Relaxed structures: R-3c InF3(01-12) on Pnma LaBO3(100)

3 cells of InF3(01-12) on 2 of LaBO3(100), with [2-1-10] along [010]; the film is strained by +0.5% and −4.5% in the plane and +0.5% along its normal. The learned potential PET-MAD placed the film on the substrate, for up to three pairs of terminations. DFT then relaxed up to 6 Å on each side of the interface, with the rest of the substrate held and the rest of the film rigid, and the same atoms of each slab alone.

The interface (28 B, 90 F, 30 In, 28 La and 84 O atoms), relaxed in r2SCAN+rVV10:
260
Lattice="5.1083 0 0 0 16.471 0 0 0 51.84" pbc="T T F"
O 1.281 0.693 6.823
B 1.278 2.047 6.794
O 1.281 8.929 6.823
B 1.278 10.283 6.794
O 0.103 2.777 6.912
O 2.453 2.778 6.92
O 0.103 11.012 6.912
O 2.453 11.013 6.92
La 3.827 0.894 7.628
La 3.827 9.13 7.628
La 1.278 4.703 7.786
La 1.278 12.938 7.786
O 2.645 6.813 8.521
O 5.024 6.809 8.524
O 2.645 15.048 8.521
O 5.024 15.045 8.524
O 3.832 4.757 8.592
B 3.833 6.138 8.586
O 3.832 12.993 8.592
B 3.833 14.374 8.586
O 0.087 1.466 9.65
B 1.276 2.144 9.622
O 0.087 9.701 9.65
B 1.276 10.379 9.622
O 2.465 1.466 9.655
O 2.465 9.701 9.655
O 1.278 3.523 9.753
O 1.278 11.758 9.753
La 1.278 7.559 10.461
La 1.278 15.795 10.461
La 3.831 3.436 10.632
La 3.831 11.671 10.632
O 3.833 7.643 11.431
O 3.833 15.879 11.431
O 2.646 5.583 11.495
O 5.015 5.58 11.495
B 3.831 6.281 11.517
O 2.646 13.818 11.495
O 5.015 13.816 11.495
B 3.831 14.516 11.517
B 1.277 1.966 12.502
O 0.091 2.663 12.525
O 2.463 2.663 12.525
B 1.277 10.202 12.502
O 0.091 10.899 12.525
O 2.463 10.899 12.525
O 1.277 0.598 12.587
O 1.277 8.834 12.587
La 1.277 4.814 13.426
La 1.277 13.05 13.426
La 3.831 0.696 13.505
La 3.831 8.932 13.505
O 3.831 4.716 14.345
O 3.831 12.952 14.345
B 3.831 6.084 14.43
O 2.645 6.781 14.406
O 5.018 6.781 14.406
B 3.831 14.32 14.43
O 2.645 15.016 14.406
O 5.018 15.016 14.406
O 0.091 1.454 15.428
O 2.463 1.454 15.428
B 1.277 2.151 15.405
O 0.091 9.69 15.428
O 2.463 9.69 15.428
B 1.277 10.387 15.405
O 1.277 3.519 15.49
O 1.277 11.755 15.49
La 1.277 7.539 16.329
La 1.277 15.775 16.329
La 3.831 3.421 16.409
La 3.831 11.657 16.409
O 3.831 7.637 17.248
O 3.831 15.873 17.248
O 2.645 5.572 17.309
O 5.018 5.572 17.309
B 3.831 6.269 17.333
O 2.645 13.808 17.309
O 5.018 13.808 17.309
B 3.831 14.505 17.333
B 1.277 1.966 18.308
O 0.091 2.663 18.331
O 2.463 2.663 18.331
B 1.277 10.202 18.308
O 0.091 10.899 18.331
O 2.463 10.899 18.331
O 1.277 0.598 18.393
O 1.277 8.834 18.393
La 1.277 4.814 19.233
La 1.277 13.05 19.233
La 3.831 0.696 19.311
La 3.831 8.932 19.311
O 3.831 4.716 20.151
B 3.831 6.084 20.236
O 2.645 6.781 20.213
O 5.018 6.781 20.213
O 3.831 12.952 20.151
B 3.831 14.32 20.236
O 2.645 15.016 20.213
O 5.018 15.016 20.213
O 2.47 1.405 21.239
B 1.297 2.116 21.219
O 2.44 9.72 21.215
B 1.264 10.426 21.233
O 0.104 1.428 21.261
O 1.305 3.481 21.284
O 0.066 9.755 21.265
O 1.289 11.794 21.343
La 1.273 7.554 22.134
La 1.274 15.749 22.141
La 3.876 3.434 22.211
La 3.792 11.656 22.24
O 5.014 5.574 22.885
O 3.84 7.659 23.05
O 3.871 15.848 23.018
O 2.642 5.618 23.051
B 3.851 6.28 23.055
O 4.939 13.719 23.131
B 3.804 14.499 23.279
O 2.576 13.896 23.435
B 1.361 1.9 24.135
O 2.548 2.567 24.073
O 1.356 8.898 24.149
O 0.182 2.6 24.153
B 1.305 10.254 24.185
O 2.433 11.022 24.163
O 1.338 0.528 24.27
O 0.071 10.891 24.33
La 3.935 0.688 25.032
La 1.331 4.815 24.954
La 3.887 8.871 25.128
La 1.048 13.022 25.151
O 3.953 4.796 25.474
O 0.04 6.844 25.477
O 4.515 14.859 25.616
B 4.07 6.073 25.853
B 3.49 14.243 26.257
O 3.042 6.76 26.541
O 3.526 12.858 26.451
O 2.283 14.88 26.525
F 2.208 9.698 26.717
F 1.778 3.644 26.924
F 2.821 1.109 27.046
F 0.271 0.559 27.729
F 4.704 8.832 27.76
F 0.507 11.603 27.762
F 0.407 5.985 28.113
F 4.535 3.335 28.163
F 4.785 14.394 28.239
In 1.466 15.406 28.393
In 3.732 7.007 28.493
In 1.29 9.809 28.546
In 3.857 12.561 28.531
In 3.827 1.535 28.789
In 1.223 4.199 28.79
F 3.056 10.767 29.111
F 2.128 13.533 29.114
F 2.08 8.044 29.193
F 2.905 5.284 29.299
F 3.088 16.2 29.383
F 2.075 2.44 29.456
F 4.525 7.45 30.386
F 0.537 10.151 30.434
F 0.662 15.723 30.362
F 4.595 12.762 30.47
F 4.75 1.877 30.579
F 0.371 4.628 30.605
F 2.157 1.217 31.804
F 2.993 3.95 31.762
F 2.115 6.72 31.78
F 3.014 9.464 31.763
F 2.119 12.201 31.761
F 3.039 14.946 31.797
In 1.29 15.907 32.346
In 3.853 2.192 32.418
In 1.306 4.934 32.414
In 3.853 7.675 32.357
In 1.294 10.425 32.379
In 3.848 13.16 32.376
F 4.7 0.421 33.008
F 0.452 3.162 33.005
F 4.7 5.911 33.008
F 0.452 8.652 33.005
F 4.7 11.401 33.008
F 0.452 14.142 33.005
F 3.048 2.485 34.275
F 2.105 5.229 34.275
F 3.048 7.975 34.275
F 2.105 10.719 34.275
F 3.048 13.465 34.275
F 2.105 16.21 34.275
F 0.449 1.794 35.541
F 4.701 4.537 35.541
F 0.449 7.285 35.541
F 4.701 10.028 35.541
F 0.449 12.775 35.541
F 4.701 15.518 35.541
In 1.297 0.034 36.178
In 3.852 2.779 36.179
In 1.297 5.524 36.178
In 3.852 8.27 36.179
In 1.297 11.015 36.178
In 3.852 13.76 36.179
F 3.007 1.014 36.809
F 2.146 3.763 36.811
F 3.007 6.504 36.809
F 2.146 9.254 36.811
F 3.007 11.994 36.809
F 2.146 14.744 36.811
F 0.494 0.337 38.079
F 4.659 3.081 38.079
F 0.494 5.827 38.079
F 4.659 8.572 38.079
F 0.494 11.318 38.079
F 4.659 14.062 38.079
F 2.147 2.39 39.345
F 3.003 5.137 39.344
F 2.147 7.88 39.345
F 3.003 10.627 39.344
F 2.147 13.37 39.345
F 3.003 16.117 39.344
In 1.298 0.632 39.983
In 3.851 3.376 39.981
In 1.298 6.122 39.983
In 3.851 8.867 39.981
In 1.298 11.612 39.983
In 3.851 14.357 39.981
F 4.622 1.531 40.503
F 4.622 7.022 40.503
F 4.622 12.512 40.503
F 0.441 4.365 40.61
F 0.441 9.856 40.61
F 0.441 15.346 40.61
F 2.114 0.844 41.9
F 3.096 3.638 41.931
F 2.114 6.334 41.9
F 3.096 9.129 41.931
F 2.114 11.825 41.9
F 3.096 14.619 41.931
F 0.393 2.753 42.64
F 0.393 8.244 42.64
F 0.393 13.734 42.64
F 4.809 0.109 43.725
F 4.809 5.599 43.725
F 4.809 11.089 43.725
In 1.359 1.284 43.789
In 4.035 3.716 43.794
In 1.359 6.774 43.789
In 4.035 9.206 43.794
In 1.359 12.264 43.789
In 4.035 14.697 43.794
F 2.354 4.951 44.361
F 2.354 10.441 44.361
F 2.354 15.932 44.361
F 2.965 2.177 44.629
F 2.965 7.667 44.629
F 2.965 13.158 44.629
F 0.307 2.682 45.081
F 0.307 8.173 45.081
F 0.307 13.663 45.081

The strained slab of R-3c InF3(01-12) alone (90 F and 30 In atoms), relaxed in r2SCAN+rVV10:
120
Lattice="5.1083 0 0 0 16.471 0 0 0 32" pbc="T T F"
F 2.516 0.071 7.133
F 2.248 2.889 7.082
F 2.839 11.226 7.094
F 0.479 5.881 7.51
F 0.124 8.732 7.735
F 0.359 11.535 7.716
F 4.799 14.292 7.746
F 0.053 0.639 7.835
F 4.612 3.31 7.944
F 2.604 8.252 8.315
In 3.436 1.599 8.395
In 1.304 4.139 8.412
In 1.622 10.082 8.397
In 3.864 12.563 8.434
In 4.259 7.065 8.483
In 1.235 15.55 8.457
F 2.942 5.51 8.579
F 2.167 13.693 8.607
F 2.716 0.018 9.59
F 2.119 2.71 9.615
F 3.093 10.953 9.552
F 0.559 4.914 10.219
F 0.656 10.049 10.248
F 4.543 1.899 10.274
F 4.663 12.919 10.316
F 4.736 7.467 10.387
F 0.399 15.515 10.362
F 2.179 6.694 11.548
F 3.007 9.418 11.636
F 2.985 14.917 11.62
F 3.088 4.056 11.682
F 2.103 12.241 11.658
F 2.033 1.304 11.805
In 3.846 2.18 12.193
In 1.3 4.917 12.213
In 1.301 10.435 12.217
In 3.861 13.18 12.233
In 1.291 15.921 12.212
In 3.847 7.668 12.276
F 4.701 0.424 12.853
F 0.453 3.165 12.85
F 4.701 5.915 12.853
F 0.453 8.656 12.85
F 4.701 11.405 12.853
F 0.453 14.146 12.85
F 3.049 2.489 14.121
F 2.106 5.233 14.121
F 3.049 7.979 14.121
F 2.106 10.723 14.121
F 3.049 13.469 14.121
F 2.106 16.213 14.121
F 0.45 1.798 15.386
F 4.702 4.541 15.387
F 0.45 7.288 15.386
F 4.702 10.032 15.387
F 0.45 12.779 15.386
F 4.702 15.522 15.387
In 1.298 0.038 16.023
In 3.853 2.783 16.024
In 1.298 5.528 16.023
In 3.853 8.274 16.024
In 1.298 11.018 16.023
In 3.853 13.764 16.024
F 3.008 1.017 16.654
F 2.147 3.767 16.657
F 3.008 6.508 16.654
F 2.147 9.257 16.657
F 3.008 11.998 16.654
F 2.147 14.748 16.657
F 0.495 0.341 17.925
F 4.66 3.085 17.925
F 0.495 5.831 17.925
F 4.66 8.575 17.925
F 0.495 11.321 17.925
F 4.66 14.066 17.925
F 2.148 2.393 19.19
F 3.004 5.14 19.19
F 2.148 7.884 19.19
F 3.004 10.631 19.19
F 2.148 13.374 19.19
F 3.004 16.121 19.19
In 1.299 0.635 19.828
In 3.852 3.38 19.827
In 1.299 6.126 19.828
In 3.852 8.87 19.827
In 1.299 11.616 19.828
In 3.852 14.361 19.827
F 4.623 1.535 20.348
F 4.623 7.026 20.348
F 4.623 12.516 20.348
F 0.441 4.369 20.455
F 0.441 9.86 20.455
F 0.441 15.35 20.455
F 2.115 0.848 21.746
F 2.115 6.338 21.746
F 2.115 11.829 21.746
F 3.097 3.642 21.776
F 3.097 9.132 21.776
F 3.097 14.623 21.776
F 0.394 2.757 22.486
F 0.394 8.247 22.486
F 0.394 13.738 22.486
F 4.811 0.112 23.57
In 1.36 1.287 23.634
In 4.036 3.72 23.64
F 4.811 5.603 23.57
In 1.36 6.778 23.634
In 4.036 9.21 23.64
F 4.811 11.093 23.57
In 1.36 12.268 23.634
In 4.036 14.7 23.64
F 2.355 4.955 24.206
F 2.355 10.445 24.206
F 2.355 15.935 24.206
F 2.966 2.181 24.475
F 2.966 7.671 24.475
F 2.966 13.162 24.475
F 0.308 2.686 24.927
F 0.308 8.177 24.927
F 0.308 13.667 24.927
